Relaxed surfaces of Cu2SiTe3 (Cc)

Miller indices refer to the conventional cell with roughly a = 7.2 Å, b = 12.6 Å, c = 7.2 Å, beta = 109.0°. A slab's termination, or an adsorbate's site, needn't be the most stable one. Unless it was free, the lattice is the bulk crystal's, which may come from another functional.

A (110) slab (16 Cu, 8 Si and 24 Te atoms), relaxed in r2SCAN+rVV10 with the first 18 atoms held:
48
Lattice="7.2246 0 0 -2.3329 14.226 0 0 0 26.2146" pbc="T T F"
Si 6.413 1.138 11.004
Si 5.247 8.251 11.004
Te 5.177 5.76 11.847
Te 4.011 12.873 11.847
Cu 0.348 4.888 12.026
Cu -0.819 12.001 12.026
Te 0.343 2.473 12.793
Te -0.823 9.586 12.793
Cu 2.72 1.622 13.107
Cu 1.554 8.735 13.107
Te 1.601 6.273 13.76
Te 0.435 13.386 13.76
Cu 3.986 5.482 14.124
Cu 2.82 12.595 14.124
Te 4.029 3.019 14.774
Te 2.863 10.132 14.774
Cu 6.439 2.235 15.054
Cu 5.272 9.348 15.054
Te 4.973 4.496 7.666
Te 3.884 11.502 7.662
Cu -1.587 13.118 8.455
Cu -0.071 3.868 8.632
Te 0.229 1.338 8.712
Te -0.959 8.225 8.726
Cu -1.132 10.715 8.704
Cu 2.455 0.484 9.539
Cu 1.289 7.65 9.626
Te 1.626 5.203 9.818
Te 0.499 12.255 9.842
Si 4.04 4.436 9.893
Si 2.925 11.5 9.935
Te 3.96 1.977 10.884
Te 2.808 9.096 10.919
Te 5.263 6.921 15.818
Te 4.07 14.042 15.784
Si 0.42 6.088 15.976
Si -0.733 13.204 15.99
Te -0.727 10.735 16.789
Te 0.351 3.674 16.879
Si 2.849 2.953 16.997
Si 1.775 9.921 17.028
Cu 3.707 6.112 17.596
Cu 4.55 12.224 17.585
Cu 2.417 13.372 17.633
Te 2.614 0.444 17.838
Te 1.572 7.466 17.859
Te 3.967 3.987 18.892
Te 2.716 11.173 18.977

A (010) slab (8 Cu, 4 Si and 12 Te atoms), relaxed in r2SCAN+rVV10:
24
Lattice="7.1914 0 0 -2.3437 6.8163 0 0 0 24.6868" pbc="T T F"
Te 3.536 2.504 6.852
Te -1.233 5.987 6.944
Si 3.227 0.203 7.673
Cu 5.59 3.632 7.789
Cu 2.499 3.266 9.079
Te 2.449 5.834 9.176
Cu 4.837 6.72 9.155
Te 0.065 2.456 9.27
Te -1.086 5.839 11.237
Te 3.598 2.51 11.27
Si 6.015 3.204 11.315
Cu 1.331 6.777 11.29
Te 0.086 2.43 13.45
Cu 2.502 3.369 13.397
Te 2.426 5.918 13.417
Si 4.844 6.612 13.372
Te -1.107 5.864 15.417
Te 3.621 2.426 15.511
Cu 6.009 3.312 15.531
Cu 1.327 6.674 15.607
Cu 6.761 0.224 16.898
Si 2.055 3.611 17.014
Te -0.061 2.579 17.743
Te 2.364 5.912 17.835

A (110) slab (8 Cu, 4 Si and 12 Te atoms), relaxed in r2SCAN+rVV10 with the first 10 atoms held:
24
Lattice="7.208 0 0 1.1691 7.1293 0 0 0 25.9003" pbc="T T F"
Te 5.966 4.191 10.843
Si 7.123 6.513 11.004
Te 2.362 6.041 11.847
Cu 2.44 1.134 12.026
Te 4.823 0.739 12.793
Cu 6.047 2.947 13.107
Te 1.276 2.595 13.76
Cu 2.443 4.821 14.124
Te 4.88 4.465 14.774
Cu 6.044 6.715 15.054
Te 3.714 5.742 7.629
Cu 1.244 0.662 8.348
Te 6.015 0.343 8.635
Cu 3.587 0.741 8.622
Cu 7.127 2.485 9.433
Te 2.395 2.532 9.862
Si 3.581 4.795 9.925
Te 1.226 6.307 15.783
Si 1.27 1.392 15.995
Te 3.652 0.929 16.858
Si 4.797 3.264 17.002
Cu 1.727 4.593 17.546
Te 7.241 2.719 17.809
Te 3.877 4.558 18.837

A (001) slab (8 Cu, 4 Si and 12 Te atoms), relaxed in r2SCAN+rVV10 with the first 12 atoms held:
24
Lattice="7.1914 0 0 -3.5957 6.2662 0 0 0 25.4014" pbc="T T F"
Te 4.776 1.053 10.538
Te 1.134 3.156 10.55
Te -2.514 5.203 10.592
Si -0.109 5.201 11.318
Cu 3.517 3.091 11.424
Cu 0.001 1.066 11.455
Te 0.008 5.213 13.946
Te -0.09 1.064 14.001
Te 3.558 3.11 13.958
Si 2.315 1.065 14.726
Cu -1.251 3.175 14.832
Cu 2.425 5.2 14.863
Te 2.299 1.016 7.136
Te -1.322 3.056 7.119
Te 2.324 5.195 7.094
Si 4.695 0.976 7.914
Cu 1.101 3.123 7.975
Cu -2.476 5.174 8.014
Te 2.377 0.973 17.307
Te -1.236 3.25 17.39
Te 2.493 5.23 17.431
Cu 4.839 1.07 17.642
Cu 1.21 3.142 17.636
Si -2.384 5.241 18.589

A (13-3) slab (20 Cu, 10 Si and 30 Te atoms), relaxed in r2SCAN+rVV10 with the first 12 atoms held:
60
Lattice="12.475 0 0 4.1535 11.8223 0 0 0 22.7142" pbc="T T F"
Cu 11.996 0.725 11.339
Cu 3.717 0.821 11.31
Te 9.992 2.283 11.295
Cu 3.655 6.667 11.318
Te 10.009 8.167 11.314
Te 14.101 8.201 11.344
Si 7.912 0.879 11.398
Te 1.604 2.255 11.382
Te 5.81 2.256 11.367
Cu 12.073 6.672 11.351
Si 7.93 6.761 11.419
Te 5.752 8.178 11.374
Te 10.147 2.491 6.511
Te 5.483 8.221 6.723
Te 6.066 2.247 6.895
Te 9.629 8.295 6.997
Te 1.728 2.329 7.347
Te 13.806 8.435 7.255
Cu 11.861 1.192 7.712
Cu 8.318 1.441 7.815
Cu 3.46 7.199 7.76
Si 7.469 7.642 8.044
Si 4.069 1.585 8.234
Cu 11.672 7.385 8.174
Cu 10.103 3.115 8.911
Cu 5.993 9.351 9.025
Cu 5.478 3.437 9.1
Te 3.64 5.219 9.249
Cu 10.119 9.566 9.174
Te 3.953 11.069 9.239
Te 8.019 11.122 9.239
Si 1.498 3.891 9.34
Te 11.794 5.109 9.301
Te 7.63 5.37 9.27
Si 14.258 9.744 9.316
Te 12.112 11.216 9.282
Te 4.056 5.109 13.384
Te 16.059 11.028 13.421
Te 7.854 11.18 13.374
Cu 9.085 3.238 13.478
Si 1.836 3.864 13.497
Te 12.202 5.383 13.537
Cu 9.808 9.565 13.475
Si 5.786 9.75 13.525
Te 11.94 11.179 13.454
Cu 6.196 3.44 13.634
Te 7.962 5.467 13.553
Cu 14.102 9.286 13.669
Si 7.714 1.667 14.657
Si 12.643 7.627 14.667
Cu 11.937 1.286 14.801
Cu 8.362 7.703 14.752
Cu 3.68 1.285 14.945
Cu 4 7.064 14.91
Te 1.556 2.49 15.547
Te 6.058 8.415 15.587
Te 9.863 2.332 15.744
Te 10.536 8.478 15.7
Te 5.718 2.314 15.944
Te 14.578 8.253 16.017

A (100) slab (16 Cu, 8 Si and 24 Te atoms), relaxed in r2SCAN+rVV10 with the first 18 atoms held:
48
Lattice="7.208 0 0 0 12.5324 0 0 0 27.8613" pbc="T T F"
Te 1.276 5.203 11.42
Te 4.88 7.33 11.42
Te 1.193 1.053 11.496
Te 4.823 3.11 11.456
Te 1.219 9.423 11.456
Te 4.797 11.48 11.496
Si 1.181 5.201 13.931
Si 4.785 7.331 13.931
Cu 4.875 3.175 13.993
Cu 1.271 9.357 13.993
Cu 1.274 1.066 14.08
Cu 4.878 11.466 14.08
Te 3.711 1.064 14.821
Te 0.107 11.469 14.821
Te 0.05 3.156 14.856
Te 3.628 5.213 14.896
Te 0.024 7.319 14.896
Te 3.654 9.376 14.856
Te 5.805 9.707 7.608
Te 2.291 3.591 7.828
Te 5.997 1.439 8.067
Te 5.593 5.667 8.081
Te 2.221 7.269 8.077
Cu 3.377 9.437 8.123
Cu 7.128 11.744 8.062
Te 2.409 11.753 8.072
Cu 3.471 1.519 8.355
Si 7.002 7.683 8.469
Cu 7.136 3.731 8.586
Cu 6.126 9.339 10.214
Cu 2.43 3.069 10.326
Si 5.958 1.077 10.541
Cu 6.07 5.155 10.572
Cu 2.461 7.337 10.64
Si 2.348 11.488 10.565
Si 3.671 1.03 17.323
Si 0.016 11.483 17.339
Cu 3.843 9.632 17.367
Cu 0.179 3.406 17.455
Cu 3.241 5.268 17.484
Cu 0.049 7.268 17.549
Te 6.074 1.082 18.26
Te 2.508 7.562 18.327
Te 2.43 11.536 18.347
Te 5.838 5.272 18.403
Te 6.161 9.487 18.413
Te 2.533 3.019 18.486
Si 1.124 5.489 18.964

A (101) slab (20 Cu, 10 Si and 30 Te atoms), relaxed in r2SCAN+rVV10 with the first 12 atoms held:
60
Lattice="11.7209 0 0 0 12.5324 0 0 0 22.8" pbc="T T F"
Si 5.885 7.331 11.312
Si 0.025 11.467 11.312
Te 4.495 1.064 11.414
Te 10.243 1.053 11.427
Cu 0.062 3.091 11.416
Cu 5.923 3.175 11.416
Te 4.383 5.213 11.427
Te 10.355 5.203 11.414
Te 4.427 9.376 11.41
Te 10.287 9.423 11.41
Cu 0.015 7.332 11.488
Cu 5.875 11.466 11.488
Te 4.363 1.393 6.756
Te 10.224 4.873 6.756
Te 10.095 8.977 7.064
Te 4.234 9.822 7.064
Te 10.174 0.79 7.23
Te 4.313 5.476 7.23
Cu 11.391 2.949 7.827
Cu 5.53 3.317 7.827
Si 10.824 6.826 8.098
Si 4.963 11.972 8.098
Cu 5.08 7.741 8.194
Cu 10.94 11.058 8.194
Cu 3.297 0.844 9.117
Cu 9.158 5.422 9.117
Si 8.783 1.176 9.225
Si 2.923 5.091 9.225
Te 1.367 7.162 9.348
Te 7.381 7.482 9.295
Cu 3.037 9.183 9.258
Cu 8.897 9.616 9.258
Te 1.52 11.316 9.295
Te 7.227 11.637 9.348
Te 1.625 2.896 9.35
Te 7.485 3.37 9.35
Si 2.855 1.198 13.355
Si 8.716 5.068 13.355
Te 7.379 2.955 13.498
Te 1.518 3.312 13.498
Te 7.261 7.218 13.525
Te 1.401 11.58 13.525
Te 1.618 7.522 13.555
Te 7.479 11.277 13.555
Cu 9.103 9.141 13.701
Cu 3.243 9.657 13.701
Cu 9.055 0.935 13.765
Cu 3.195 5.331 13.765
Si 11.005 7.728 14.487
Si 5.145 11.071 14.487
Cu 11.259 3.048 15.003
Cu 5.398 3.218 15.003
Cu 5.204 6.963 14.997
Cu 11.064 11.835 14.997
Te 4.331 0.866 15.392
Te 10.192 5.4 15.392
Te 4.437 9.204 15.952
Te 10.297 9.595 15.952
Te 9.99 1.242 16.089
Te 4.129 5.024 16.089
